Relaxed structures from a DFT study of interstitial H near the interface of amorphous SiO2 on amorphous InGaZnO4 (model 2)

They can include metastable forms and reference structures, such as a clean host or a free molecule. Learned potentials proposed many of the starting structures, and made any amorphous part.

A periodic cell (Ga20HIn20O150Si35Zn20, charge -1), relaxed in r2SCAN:
246
Lattice="11 0 0 0 11 0 0 0 26.7144" pbc="T T T"
O 4.779 3.169 -0.002
In 0.014 9.041 0.047
In 8.467 5.843 0.138
O 3.51 9.091 0.085
Zn 9.053 1.166 0.246
O 7.022 1.486 0.234
Zn 10.755 3.514 0.619
O 7.245 4.009 0.595
O 6.722 6.955 0.722
O 6.821 9.524 0.912
O 9.773 10.546 0.998
Zn 5.936 0.218 1.083
Ga 2.552 10.538 1.089
Zn 2.687 7.596 1.223
O 9.732 7.792 1.254
Zn 2.368 2.55 1.744
O 3.974 6.269 1.671
O 4.232 0.041 1.805
O 9.557 2.424 1.79
O 1.453 9.184 1.794
O 1.04 4.076 2.022
O 9.113 5.34 2.118
O 1.639 0.852 2.157
In 8.506 9.241 2.262
Zn 10.717 6.582 2.37
Zn 10.58 0.738 2.455
In 7.91 3.446 2.607
In 5.742 6.668 2.572
O 3.569 3.35 2.942
O 1.502 6.853 2.922
In 2.848 5.261 3.168
O 6.601 2.008 3.358
O 7.486 7.658 3.442
Ga 4.556 10.272 3.486
O 8.932 10.841 3.531
O 6.764 5.091 3.646
Ga 1.624 8.604 3.634
O 3.525 8.766 3.695
O 6.364 10.21 3.748
In 0.068 3.632 3.805
Ga 8.503 6.002 3.854
Zn 4.819 2.409 4.034
O 0.157 1.654 4.229
Zn 1.92 0.852 4.293
Ga 7.357 0.685 4.447
O 9.15 4.097 4.409
O 4.44 6.28 4.394
O 10.081 6.77 4.42
O 3.868 0.64 4.511
O 0.91 10.034 4.603
Zn 10.069 0.117 5.147
O 1.546 4.676 5.055
Zn 6.887 8.693 5.109
Ga 5.72 5.175 5.33
Ga 3.707 7.73 5.439
O 1.782 7.799 5.533
O 8.636 1.396 5.642
O 4.557 3.672 5.582
O 5.021 9.035 5.935
Ga 2.755 3.647 6.113
In 0.226 6.365 6.149
O 6.629 6.781 6.118
O 8.328 9.587 6.059
O 6.185 0.984 6.233
O 2.324 1.839 6.226
In 9.027 3.316 6.431
O 7.014 4.268 6.413
In 4.326 0.07 6.535
Ga 1.079 9.511 6.454
O 10.981 0.012 6.912
O 3.971 6.686 7.007
O 9.504 5.391 7.101
O 2.684 9.9 7.249
Zn 7.887 0.45 7.294
Zn 6.144 2.716 7.278
Ga 7.699 5.853 7.335
Ga 0.869 1.542 7.384
O 10.898 3.103 7.394
O 10.86 8.356 7.436
Zn 5.526 7.798 7.497
Ga 9.037 8.863 7.558
O 2.802 4.131 7.874
O 8.027 2.334 8.107
O 1.063 6.131 8.18
Ga 2.963 5.97 8.342
O 8.127 7.487 8.389
O 4.399 0.652 8.593
O 8.397 10.18 8.744
Zn 0.101 4.494 8.777
Zn 3.357 2.525 8.851
O 1.677 1.457 9.035
O 5.413 3.057 9.026
O 5.368 8.831 9.03
O 7.149 5.307 9.061
Ga 0.655 7.862 9.245
In 3.443 9.787 9.203
O 2.573 7.771 9.543
Ga 8.594 2.735 9.792
O 4.132 5.749 9.792
Ga 8.689 6.193 9.845
Ga 5.628 4.659 9.913
O 9.959 1.521 10.01
O 0.615 9.639 10.029
Zn 9.91 10.573 9.956
O 9.437 4.417 10.155
O 10.261 7.174 10.192
In 7.068 8.94 10.204
Ga 0.671 2.014 10.449
In 5.213 1.336 10.503
O 0.974 3.877 10.611
O 3.65 2.706 10.839
O 7.397 2.141 11.092
Ga 3.638 7.107 11.106
O 3.48 10.719 11.082
O 7.844 7.128 11.227
O 6.136 10.585 11.283
O 8.792 9.755 11.439
Ga 2.631 4 11.549
O 5.926 4.727 11.722
O 5.284 7.806 11.774
In 1.543 10.228 11.86
O 0.756 1.171 12.037
Zn 10.55 4.586 11.969
O 2.877 5.76 12.163
In 9.572 7.942 12.31
O 2.702 8.403 12.284
In 7.746 0.41 12.35
In 4.519 9.602 12.582
Zn 6.854 3.357 12.688
O 10.748 6.291 12.756
In 6.623 6.377 12.826
Zn 1.359 7.208 13.145
O 2.175 3.559 13.243
O 6.139 1.697 13.296
O 10.086 3.316 13.439
O 0.203 9.013 13.354
O 7.88 4.663 13.733
O 8.129 7.5 13.935
O 1.941 10.829 13.925
In 0.974 2.022 13.962
In 3.124 5.141 14.247
O 5.12 10.496 14.247
O 8.221 10.863 14.193
O 5.061 6.241 14.312
Si 5.398 1.028 14.596
Si 9.094 3.94 14.583
Si 0.801 9.93 14.609
O 4.037 1.893 14.889
O 1.937 6.707 15
O 10.636 10.878 15.173
O 8.334 2.804 15.483
Si 8.035 7.772 15.542
Si 9.079 10.578 15.493
H 0.748 2.187 15.627
O 3.9 8.276 15.598
O 9.965 4.81 15.687
Si 5.1 7.197 15.65
O 6.456 8.022 15.81
O 6.288 1.169 15.944
O 2.745 4.077 15.9
O 8.946 9.029 15.945
O 1.339 9.068 15.855
Si 2.386 7.867 16.044
Si 3.647 2.802 16.176
Si 7.662 1.767 16.534
O 8.435 6.593 16.574
O 8.673 0.52 16.742
O 5.066 3.449 16.691
O 4.796 6.179 16.857
Si 9.559 5.548 17.086
O 2.875 1.855 17.226
Si 5.076 4.78 17.594
O 2.458 7.547 17.617
O 7.433 2.411 18.005
O 10.663 6.339 18.001
O 9.032 4.459 18.168
O 6.536 4.92 18.232
O 0.67 0.754 18.276
Si 1.981 1.725 18.535
Si 7.644 3.848 18.703
O 3.971 4.553 18.746
O 1.434 3.124 19.142
Si 2.627 7.845 19.189
O 9.916 9.729 19.222
Si 10.872 0.033 19.49
O 3.094 9.354 19.533
O 2.973 1.015 19.612
Si 10.911 6.538 19.612
O 1.201 7.479 19.845
O 3.731 6.9 19.876
Si 3.894 5.326 20.161
O 9.935 1.109 20.285
O 7.509 3.761 20.314
O 0.136 5.088 20.333
O 9.727 7.383 20.368
Si 2.642 10.646 20.4
Si 1.27 3.934 20.534
O 1.04 10.57 20.534
Si 9.336 8.947 20.562
O 5.271 5.167 20.942
O 7.745 9.01 20.942
O 2.646 4.685 20.955
Si 6.554 4.374 21.478
Si 9.43 0.563 21.734
O 0.989 2.833 21.7
O 7.808 0.513 21.828
O 9.881 9.955 21.781
O 3.292 10.762 21.857
Si 7.267 9.998 22.17
O 5.959 3.13 22.324
O 5.672 9.882 22.257
O 7.353 5.442 22.356
O 10.07 1.493 22.886
Si 4.432 10.627 22.973
Si 0.491 2.252 23.118
O 9.66 5.002 23.414
O 8.845 7.414 23.377
O 4.981 1.031 23.561
Si 8.306 5.889 23.568
Si 5.379 2.583 23.701
O 7.869 9.745 23.663
O 1.399 1.213 24
O 4.008 3.33 24.216
O 0.506 3.47 24.17
O 3.809 9.807 24.209
O 0.991 5.989 24.285
Si 8.892 8.696 24.367
Si 10.825 4.881 24.498
O 6.521 2.852 24.831
O 3.285 7.29 24.832
O 10.332 9.199 24.822
O 7.63 5.67 24.989
Si 4.005 8.665 25.326
Si 2.094 6.353 25.41
O 5.604 8.419 25.435
Si 1.213 1.274 25.628
Si 3.492 3.502 25.739
O 8.172 8.257 25.78
O 2.772 4.932 25.939
O 10.283 4.898 26.049
O 10.796 1.847 26.173
O 2.398 2.345 26.245
O 1.53 10.819 26.25
Si 6.399 2.939 26.446
Si 6.752 8.309 26.538
O 1.329 7.153 26.589

A periodic cell (Ga20HIn20O150Si35Zn20, net moment 1 μB), relaxed in r2SCAN:
246
Lattice="11 0 0 0 11 0 0 0 26.7144" pbc="T T T"
In 0.004 9.033 0.04
In 8.461 5.848 0.139
O 3.5 9.078 0.081
Zn 9.046 1.163 0.245
O 7.017 1.485 0.227
Zn 10.75 3.512 0.613
O 7.24 4.007 0.593
O 6.703 6.946 0.716
O 6.805 9.515 0.903
Zn 5.919 0.21 1.044
O 9.763 10.538 0.99
Ga 2.544 10.525 1.082
Zn 2.677 7.583 1.216
O 9.72 7.781 1.245
Zn 2.366 2.542 1.74
O 3.963 6.257 1.671
O 4.226 0.034 1.789
O 9.559 2.421 1.793
O 1.446 9.172 1.791
O 1.04 4.07 2.015
O 1.631 0.843 2.149
O 9.109 5.335 2.12
In 8.493 9.235 2.25
Zn 10.575 0.727 2.448
Zn 10.709 6.581 2.369
In 7.908 3.445 2.601
In 5.733 6.658 2.569
O 1.491 6.844 2.928
O 3.549 3.335 2.962
In 2.838 5.252 3.164
O 6.603 2.007 3.356
O 7.478 7.651 3.437
Ga 4.558 10.265 3.466
O 8.932 10.83 3.523
O 6.762 5.085 3.648
Ga 1.626 8.598 3.627
O 3.527 8.758 3.694
O 6.362 10.201 3.747
In 0.061 3.618 3.79
Ga 8.497 6 3.852
Zn 4.823 2.402 4.029
O 0.158 1.644 4.233
Zn 1.922 0.842 4.27
Ga 7.361 0.677 4.427
O 9.152 4.094 4.415
O 4.438 6.268 4.397
O 10.068 6.771 4.431
O 3.868 0.631 4.494
O 0.912 10.024 4.599
Zn 10.072 0.106 5.137
O 1.536 4.665 5.06
Zn 6.881 8.687 5.1
Ga 5.724 5.167 5.329
Ga 3.709 7.722 5.434
O 1.785 7.789 5.536
O 8.633 1.381 5.635
O 4.568 3.658 5.592
O 5.021 9.024 5.942
Ga 2.759 3.633 6.099
In 0.235 6.347 6.134
O 6.638 6.774 6.125
O 8.319 9.582 6.058
O 6.177 0.983 6.231
O 2.333 1.824 6.216
In 9.024 3.298 6.421
O 7.02 4.263 6.419
Ga 1.084 9.496 6.445
In 4.32 0.068 6.513
O 10.976 10.99 6.91
O 3.972 6.678 7.011
O 9.52 5.372 7.137
O 2.685 9.899 7.243
Zn 7.873 0.436 7.273
Zn 6.132 2.713 7.272
Ga 7.707 5.84 7.335
Ga 0.872 1.524 7.357
O 10.887 3.076 7.404
O 10.866 8.337 7.436
Zn 5.528 7.787 7.493
Ga 9.05 8.856 7.539
O 2.803 4.108 7.867
O 8.018 2.321 8.102
O 1.075 6.12 8.189
Ga 2.971 5.937 8.332
O 8.152 7.481 8.394
O 4.412 0.64 8.588
Zn 0.065 4.5 8.744
O 8.404 10.172 8.733
Zn 3.36 2.506 8.84
O 1.681 1.439 9.011
O 5.418 3.051 9.041
O 5.377 8.795 9.048
O 7.154 5.304 9.072
Ga 0.659 7.839 9.233
In 3.464 9.774 9.18
O 2.58 7.777 9.556
Ga 8.59 2.73 9.777
O 4.129 5.732 9.797
Ga 8.7 6.192 9.833
Ga 5.633 4.657 9.92
Zn 9.925 10.573 9.927
O 9.947 1.515 10.025
O 0.603 9.61 10.019
O 9.44 4.41 10.163
O 10.292 7.133 10.22
In 7.106 8.957 10.161
Ga 0.67 2.002 10.408
In 5.22 1.325 10.488
O 0.972 3.853 10.665
O 3.635 2.669 10.841
O 7.404 2.147 11.099
Ga 3.625 7.107 11.085
O 3.493 10.683 11.077
O 7.852 7.14 11.211
O 6.152 10.577 11.283
O 8.81 9.757 11.431
Ga 2.635 3.965 11.563
O 5.914 4.725 11.748
O 5.259 7.77 11.809
In 1.554 10.184 11.828
Zn 10.539 4.607 11.947
O 0.793 1.125 11.975
O 2.835 5.756 12.131
In 7.768 0.409 12.327
In 9.585 7.943 12.285
O 2.692 8.384 12.325
In 4.539 9.593 12.57
Zn 6.89 3.36 12.68
O 10.726 6.281 12.817
In 6.649 6.386 12.797
Zn 1.342 7.196 13.16
O 6.128 1.717 13.297
O 2.346 3.542 13.334
O 0.187 9.034 13.365
O 10.178 3.305 13.488
O 7.958 4.652 13.716
In 1.016 1.959 13.884
O 8.111 7.525 13.92
O 1.954 10.838 13.932
In 3.266 5.212 14.154
O 5.145 10.491 14.246
O 8.284 10.96 14.188
O 5.127 6.238 14.363
Si 5.412 1.024 14.585
Si 9.147 3.931 14.598
Si 0.809 9.935 14.61
O 4.01 1.852 14.909
O 2.001 6.645 15.025
O 10.692 10.934 15.222
O 8.364 2.816 15.505
Si 8.06 7.791 15.525
Si 9.116 10.614 15.489
O 3.913 8.288 15.599
O 10.039 4.776 15.727
Si 5.127 7.229 15.687
O 1.339 9.027 15.826
O 6.274 1.217 15.945
H 1.67 3.972 15.907
O 2.635 4.06 15.928
O 6.487 8.036 15.858
O 8.984 9.051 15.897
Si 2.405 7.853 16.049
Si 3.603 2.716 16.19
Si 7.669 1.773 16.535
O 8.481 6.595 16.531
O 4.928 3.54 16.613
O 8.668 0.52 16.751
O 4.76 6.212 16.882
Si 9.572 5.548 17.097
O 2.731 1.847 17.194
Si 5.041 4.813 17.61
O 2.451 7.548 17.625
O 7.406 2.416 17.999
O 10.673 6.325 18.019
O 9.01 4.467 18.166
O 6.516 4.901 18.193
O 0.601 0.744 18.288
Si 1.903 1.701 18.566
Si 7.628 3.846 18.704
O 3.94 4.544 18.748
O 1.398 3.124 19.141
Si 2.611 7.84 19.203
O 9.878 9.704 19.235
Si 10.823 0.008 19.514
O 3.083 9.345 19.545
O 2.944 0.996 19.584
Si 10.896 6.532 19.638
O 3.71 6.882 19.879
O 1.186 7.475 19.858
Si 3.869 5.312 20.18
O 9.897 1.093 20.302
O 7.486 3.767 20.307
O 0.117 5.079 20.35
O 9.703 7.366 20.381
Si 2.621 10.636 20.408
O 1.019 10.56 20.531
Si 1.24 3.919 20.555
Si 9.302 8.928 20.585
O 5.256 5.151 20.931
O 2.625 4.66 20.962
O 7.714 8.99 20.957
Si 6.538 4.365 21.488
O 0.961 2.8 21.694
O 7.774 0.496 21.836
Si 9.395 0.549 21.755
O 9.858 9.943 21.789
O 3.275 10.784 21.856
Si 7.232 9.982 22.183
O 5.943 3.116 22.32
O 5.637 9.866 22.258
O 7.335 5.438 22.356
O 10.041 1.481 22.899
Si 4.409 10.624 22.981
Si 0.466 2.236 23.128
O 9.647 5 23.406
O 8.826 7.411 23.369
O 4.973 1.021 23.566
Si 8.292 5.885 23.569
Si 5.368 2.575 23.705
O 7.842 9.735 23.671
O 1.382 1.201 24
O 3.997 3.323 24.213
O 0.491 3.466 24.159
O 3.777 9.8 24.206
O 0.98 5.982 24.276
Si 8.873 8.687 24.369
Si 10.81 4.877 24.493
O 6.513 2.852 24.827
O 3.274 7.279 24.824
O 10.314 9.194 24.817
O 7.621 5.663 24.99
Si 3.989 8.655 25.321
Si 2.081 6.344 25.404
O 5.591 8.417 25.423
Si 1.204 1.264 25.63
Si 3.482 3.496 25.737
O 8.158 8.241 25.779
O 2.758 4.923 25.934
O 10.271 4.893 26.043
O 10.789 1.843 26.171
O 2.392 2.334 26.241
O 1.518 10.807 26.246
Si 6.393 2.941 26.444
Si 6.734 8.299 26.532
O 1.317 7.145 26.583
O 4.771 3.167 26.71

A periodic cell (Ga20HIn20O150Si35Zn20, charge -1), relaxed in r2SCAN:
246
Lattice="11 0 0 0 11 0 0 0 26.7144" pbc="T T T"
In 0.005 9.03 0.045
In 8.458 5.848 0.145
O 3.493 9.073 0.086
Zn 9.043 1.154 0.244
O 7.015 1.478 0.226
Zn 10.74 3.506 0.618
O 7.233 4.005 0.587
O 6.705 6.956 0.717
O 6.812 9.528 0.91
O 9.764 10.531 0.991
Zn 5.949 0.234 1.139
Ga 2.543 10.525 1.087
Zn 2.67 7.579 1.224
O 9.716 7.772 1.238
O 3.962 6.254 1.662
O 4.221 0.028 1.802
O 9.542 2.411 1.779
Zn 2.355 2.538 1.752
O 1.436 9.173 1.788
O 1.028 4.062 2.017
O 1.625 0.84 2.147
O 9.101 5.327 2.114
In 8.496 9.226 2.26
Zn 10.702 6.572 2.372
Zn 10.567 0.728 2.452
In 7.899 3.436 2.601
In 5.729 6.657 2.569
O 3.571 3.344 2.925
O 1.491 6.842 2.911
In 2.84 5.25 3.166
O 6.587 1.983 3.328
O 7.476 7.646 3.438
Ga 4.543 10.257 3.482
O 8.922 10.83 3.523
O 6.752 5.078 3.642
Ga 1.609 8.592 3.63
O 3.511 8.752 3.684
O 6.353 10.201 3.733
In 0.06 3.626 3.808
Ga 8.491 5.988 3.855
Zn 4.811 2.4 4.026
O 0.146 1.645 4.219
Zn 1.908 0.841 4.291
Ga 7.345 0.675 4.442
O 9.136 4.086 4.403
O 4.433 6.272 4.387
O 10.071 6.76 4.41
O 3.857 0.633 4.5
O 0.897 10.025 4.595
O 1.541 4.668 5.048
Zn 10.059 0.109 5.141
Zn 6.877 8.683 5.103
Ga 5.709 5.168 5.33
Ga 3.697 7.723 5.429
O 1.772 7.788 5.524
O 8.628 1.392 5.631
O 4.548 3.661 5.574
O 5.011 9.028 5.923
Ga 2.747 3.636 6.109
In 0.216 6.354 6.144
O 6.622 6.775 6.117
O 8.315 9.584 6.054
O 6.179 0.978 6.216
O 2.31 1.83 6.214
In 9.019 3.309 6.428
O 7.003 4.261 6.413
Ga 1.07 9.501 6.446
In 4.319 0.066 6.521
O 10.969 0 6.907
O 3.965 6.676 6.994
O 9.495 5.382 7.09
O 2.677 9.894 7.232
Zn 7.88 0.443 7.284
Zn 6.135 2.707 7.276
Ga 7.692 5.844 7.333
Ga 0.86 1.53 7.377
O 10.891 3.093 7.395
O 10.854 8.34 7.424
Zn 5.514 7.792 7.493
Ga 9.034 8.858 7.548
O 2.793 4.121 7.871
O 8.021 2.322 8.104
O 1.06 6.117 8.182
Ga 2.963 5.961 8.334
O 8.137 7.477 8.386
O 4.394 0.65 8.575
O 8.396 10.173 8.739
Zn 3.35 2.519 8.849
Zn 0.113 4.474 8.781
O 1.67 1.451 9.026
O 5.412 3.056 9.027
O 5.37 8.831 9.024
O 7.159 5.296 9.068
Ga 0.655 7.847 9.232
In 3.439 9.785 9.185
O 2.576 7.768 9.525
Ga 8.593 2.734 9.785
O 4.158 5.765 9.767
Ga 8.702 6.196 9.829
Ga 5.633 4.657 9.915
Zn 9.917 10.566 9.944
O 9.947 1.513 10.028
O 0.614 9.621 10.007
O 9.451 4.416 10.139
O 10.283 7.152 10.209
In 7.07 8.954 10.197
In 5.215 1.324 10.482
Ga 0.67 1.98 10.456
O 0.971 3.841 10.674
O 3.646 2.683 10.834
O 7.395 2.166 11.1
Ga 3.641 7.112 11.072
O 3.49 10.698 11.072
O 7.86 7.135 11.217
O 6.15 10.596 11.296
O 8.799 9.757 11.44
Ga 2.633 3.957 11.586
O 5.9 4.744 11.742
O 5.281 7.806 11.779
In 1.55 10.188 11.844
Zn 10.519 4.601 11.944
O 0.782 1.119 12.031
O 2.834 5.765 12.109
In 7.776 0.427 12.338
In 9.588 7.948 12.298
O 2.703 8.375 12.289
In 4.511 9.607 12.585
Zn 6.858 3.376 12.681
O 10.727 6.279 12.799
In 6.652 6.405 12.803
Zn 1.364 7.164 13.133
O 6.173 1.718 13.337
O 10.05 3.348 13.437
O 2.396 3.538 13.353
O 0.193 9 13.374
O 7.851 4.704 13.767
O 8.116 7.556 13.942
O 2.034 10.72 13.925
In 0.96 1.991 13.984
In 3.318 5.203 14.145
O 5.221 10.464 14.245
O 8.339 10.99 14.193
O 5.135 6.315 14.352
Si 5.455 0.997 14.608
Si 9.079 3.976 14.587
Si 0.85 9.889 14.611
O 4.049 1.806 14.926
O 2.039 6.634 15.01
O 10.745 10.896 15.231
O 8.324 2.86 15.52
Si 8.056 7.828 15.544
Si 9.164 10.632 15.492
O 3.909 8.316 15.646
O 9.989 4.82 15.703
Si 5.135 7.269 15.695
H 1.69 3.835 15.762
O 2.635 4.026 15.925
O 6.487 8.083 15.886
O 1.317 8.979 15.86
O 8.979 9.082 15.93
O 6.308 1.177 15.981
Si 2.408 7.827 16.057
Si 3.619 2.699 16.176
Si 7.693 1.78 16.545
O 4.94 3.539 16.603
O 8.463 6.637 16.567
O 8.742 0.566 16.748
O 4.789 6.217 16.871
Si 9.556 5.571 17.088
O 2.798 1.825 17.223
Si 5.047 4.814 17.594
O 2.457 7.497 17.634
O 7.427 2.409 18.019
O 10.672 6.332 18.013
O 9.01 4.484 18.165
O 6.512 4.891 18.206
O 0.629 0.731 18.285
Si 1.931 1.693 18.564
Si 7.637 3.848 18.705
O 3.94 4.56 18.733
O 1.409 3.112 19.137
Si 2.613 7.825 19.201
O 9.884 9.698 19.229
Si 10.836 0 19.502
O 3.08 9.337 19.529
O 2.947 0.992 19.613
Si 10.899 6.527 19.628
O 3.713 6.884 19.902
O 1.188 7.47 19.863
Si 3.875 5.309 20.171
O 9.909 1.087 20.289
O 7.507 3.774 20.313
O 0.124 5.072 20.34
O 9.707 7.36 20.38
Si 2.621 10.62 20.407
Si 1.248 3.912 20.543
O 1.019 10.542 20.531
Si 9.308 8.923 20.577
O 5.261 5.139 20.924
O 2.633 4.65 20.955
O 7.719 8.986 20.952
Si 6.547 4.366 21.486
Si 9.4 0.546 21.74
O 0.964 2.799 21.689
O 7.779 0.494 21.818
O 9.859 9.939 21.784
O 3.273 10.746 21.858
Si 7.24 9.981 22.176
O 5.955 3.115 22.318
O 5.645 9.86 22.259
O 7.329 5.444 22.362
O 10.041 1.48 22.886
Si 4.413 10.614 22.98
Si 0.465 2.234 23.12
O 9.647 5.008 23.404
O 8.821 7.418 23.369
O 4.97 1.02 23.547
Si 8.291 5.891 23.571
Si 5.371 2.571 23.699
O 7.852 9.746 23.665
O 1.378 1.198 23.993
O 0.485 3.465 24.15
O 4 3.32 24.206
O 3.785 9.801 24.213
O 0.983 5.978 24.274
Si 8.875 8.694 24.37
Si 10.81 4.876 24.492
O 6.515 2.841 24.823
O 3.277 7.281 24.822
O 10.319 9.191 24.816
O 7.623 5.669 24.992
Si 3.991 8.655 25.329
Si 2.085 6.343 25.402
O 5.591 8.421 25.43
Si 1.202 1.262 25.626
Si 3.482 3.49 25.732
O 8.155 8.256 25.778
O 2.763 4.921 25.925
O 10.27 4.889 26.039
O 10.786 1.838 26.162
O 2.389 2.334 26.228
O 1.522 10.806 26.243
Si 6.393 2.932 26.442
Si 6.736 8.313 26.541
O 1.318 7.142 26.578
O 4.771 3.159 26.7

A periodic cell (Ga20HIn20O150Si35Zn20, charge -1), relaxed in r2SCAN:
246
Lattice="11 0 0 0 11 0 0 0 26.7144" pbc="T T T"
In 8.399 5.767 0.097
In 10.975 9.021 0.066
Zn 9.013 1.142 0.237
O 6.971 1.432 0.162
O 3.508 9.02 0.172
O 7.232 3.939 0.542
Zn 10.718 3.496 0.62
O 6.704 6.89 0.738
O 6.794 9.474 0.899
Zn 5.905 0.17 1.048
O 9.731 10.529 0.99
Ga 2.53 10.496 1.118
Zn 2.64 7.531 1.246
O 9.712 7.792 1.285
Zn 2.346 2.517 1.739
O 3.952 6.209 1.66
O 4.214 0.028 1.807
O 9.522 2.388 1.772
O 1.407 9.158 1.806
O 1.016 4.041 2.013
O 9.081 5.304 2.082
O 1.613 0.824 2.161
In 8.476 9.219 2.276
Zn 10.693 6.553 2.358
Zn 10.552 0.715 2.457
In 7.888 3.415 2.595
In 5.712 6.633 2.578
O 3.553 3.308 2.934
O 1.489 6.813 2.914
In 2.837 5.217 3.174
O 6.59 1.976 3.356
O 7.465 7.622 3.441
Ga 4.555 10.24 3.481
O 8.927 10.82 3.532
O 6.749 5.051 3.626
Ga 1.601 8.571 3.633
O 3.511 8.735 3.666
O 6.366 10.183 3.727
In 0.059 3.603 3.806
Ga 8.489 5.963 3.83
Zn 4.805 2.376 4.026
O 0.146 1.626 4.238
Zn 1.906 0.82 4.296
O 9.135 4.051 4.387
O 4.438 6.242 4.374
O 10.075 6.722 4.392
O 3.856 0.608 4.505
Ga 7.35 0.66 4.452
O 0.904 10.004 4.609
O 1.545 4.633 5.059
Zn 6.891 8.665 5.105
Zn 10.062 0.067 5.155
Ga 5.718 5.133 5.322
Ga 3.706 7.706 5.404
O 1.779 7.764 5.512
O 4.543 3.64 5.579
O 8.637 1.353 5.654
O 5.02 9.004 5.898
O 8.341 9.551 6.05
Ga 2.75 3.609 6.135
In 0.233 6.323 6.127
O 6.637 6.734 6.098
O 6.19 0.945 6.219
O 2.324 1.799 6.25
In 9.044 3.262 6.433
O 7.029 4.218 6.373
In 4.327 0.042 6.522
Ga 1.087 9.47 6.457
O 3.967 6.645 6.947
O 10.978 10.96 6.92
O 9.544 5.319 7.027
O 2.696 9.867 7.237
Zn 7.885 0.408 7.31
Zn 6.16 2.682 7.254
Ga 7.757 5.814 7.276
Ga 0.871 1.478 7.405
O 10.894 3.032 7.443
O 10.874 8.303 7.42
Zn 5.532 7.73 7.465
Ga 9.05 8.838 7.558
O 2.784 4.096 7.902
O 8.039 2.285 8.13
O 1.077 6.075 8.168
Ga 2.988 5.955 8.317
O 8.23 7.396 8.34
O 4.396 0.639 8.578
O 8.381 10.128 8.748
Zn 0.18 4.414 8.808
Zn 3.329 2.477 8.869
O 5.45 8.853 8.93
O 5.391 3.057 8.972
O 7.27 5.206 8.986
O 1.649 1.389 9.071
Ga 0.673 7.794 9.211
In 3.526 9.729 9.169
O 2.592 7.744 9.493
O 4.321 5.858 9.629
Ga 8.574 2.716 9.826
Ga 5.709 4.66 9.82
Ga 8.746 6.151 9.8
O 0.522 9.551 10.003
Zn 9.833 10.518 10.007
O 9.9 1.465 10.168
O 9.477 4.369 10.183
O 10.375 7.022 10.241
In 6.995 8.918 10.304
In 5.278 1.352 10.438
Ga 0.648 1.892 10.507
O 0.958 3.75 10.694
O 3.667 2.629 10.846
Ga 3.748 7.059 11.031
O 7.322 2.175 11.105
O 3.471 10.559 11.066
O 7.945 7.118 11.169
O 6.105 10.63 11.3
O 8.739 9.705 11.494
Ga 2.615 3.875 11.613
O 6.07 4.791 11.598
O 5.353 7.905 11.676
In 1.559 10.029 11.762
Zn 10.528 4.603 11.95
O 2.997 5.635 11.988
O 0.859 1.016 12.084
In 9.71 7.9 12.275
O 2.739 8.189 12.279
In 7.716 0.416 12.354
In 6.724 6.437 12.737
In 4.403 9.576 12.726
Zn 6.753 3.395 12.761
O 10.857 6.236 12.873
Zn 1.678 6.697 13.031
O 0.238 9.076 13.28
O 2.292 3.497 13.358
O 6.226 1.664 13.46
O 10.248 3.392 13.616
O 8.047 4.743 13.561
O 8.171 7.633 13.847
O 2.4 10.423 13.816
O 8.971 0.672 13.879
In 0.897 2.046 13.886
In 4.343 4.249 13.903
O 5.286 6.524 14.223
O 5.473 10.363 14.267
Si 1.082 9.804 14.484
Si 9.117 4.065 14.588
Si 5.581 0.894 14.749
O 0.143 0.026 15.043
O 4.147 1.552 15.193
O 2.1 6.409 15.248
Si 9.505 10.963 15.19
Si 8.111 8.117 15.391
O 8.212 3.035 15.467
H 1.388 5.82 15.538
O 8.943 9.488 15.461
Si 5.254 7.282 15.629
O 3.92 8.225 15.646
O 1.601 2.36 15.749
O 9.864 4.962 15.769
O 1.338 8.855 15.772
O 6.561 8.189 15.882
O 6.564 1.075 16.048
Si 2.459 7.775 16.143
Si 3.123 2.347 16.166
O 3.764 3.893 16.271
O 9.173 0.819 16.517
Si 7.921 1.832 16.502
O 8.806 7.173 16.496
O 5.047 6.17 16.807
Si 9.363 5.795 17.079
Si 4.58 4.748 17.396
O 3.141 1.768 17.672
O 2.493 7.533 17.721
O 5.857 3.938 17.912
O 8.237 5.012 17.931
O 7.863 2.383 18.022
O 10.536 6.164 18.148
O 0.712 0.71 18.442
Si 7.34 3.814 18.529
O 3.597 4.922 18.653
Si 1.992 1.699 18.787
O 1.389 3.14 19.222
Si 2.519 7.912 19.291
O 9.843 9.713 19.29
O 2.937 9.446 19.546
Si 10.813 0.003 19.597
Si 10.807 6.508 19.72
O 1.063 7.513 19.844
O 2.837 1.071 20.027
O 7.338 3.858 20.144
O 3.582 7.043 20.125
Si 3.761 5.446 20.174
O 9.861 1.086 20.36
O 9.619 7.364 20.447
O 0.095 5.092 20.477
Si 1.234 3.936 20.628
Si 9.24 8.934 20.627
Si 2.504 10.605 20.601
O 0.906 10.5 20.701
O 5.218 5.224 20.761
O 2.623 4.681 21.026
O 7.646 9.012 20.982
Si 6.465 4.433 21.381
Si 9.349 0.549 21.811
O 0.94 2.81 21.755
O 7.726 0.508 21.913
O 9.764 9.931 21.86
O 3.143 10.493 22.05
Si 7.194 9.982 22.237
O 5.857 3.221 22.259
O 7.316 5.457 22.266
O 5.602 9.855 22.33
O 10.01 1.477 22.951
Si 4.376 10.602 23.062
Si 0.437 2.23 23.17
O 4.875 1.089 23.423
O 9.608 4.978 23.392
O 8.797 7.392 23.364
Si 8.246 5.864 23.522
Si 5.303 2.623 23.633
O 7.796 9.704 23.726
O 1.365 1.192 24.022
O 3.947 3.362 24.188
O 0.461 3.462 24.198
O 0.93 5.989 24.274
Si 8.85 8.652 24.385
O 3.877 9.91 24.42
Si 10.768 4.875 24.489
O 6.459 2.819 24.763
O 3.201 7.339 24.811
O 10.287 9.166 24.834
O 7.554 5.618 24.93
Si 2.038 6.362 25.396
Si 3.987 8.639 25.4
O 5.569 8.299 25.461
Si 1.199 1.248 25.654
Si 3.452 3.512 25.721
O 8.149 8.161 25.791
O 2.736 4.946 25.914
O 10.227 4.882 26.037
O 10.779 1.818 26.185
O 2.372 2.346 26.241
O 1.532 10.792 26.264
Si 6.361 2.895 26.387
O 1.279 7.137 26.591
Si 6.73 8.239 26.553
O 4.751 3.167 26.67
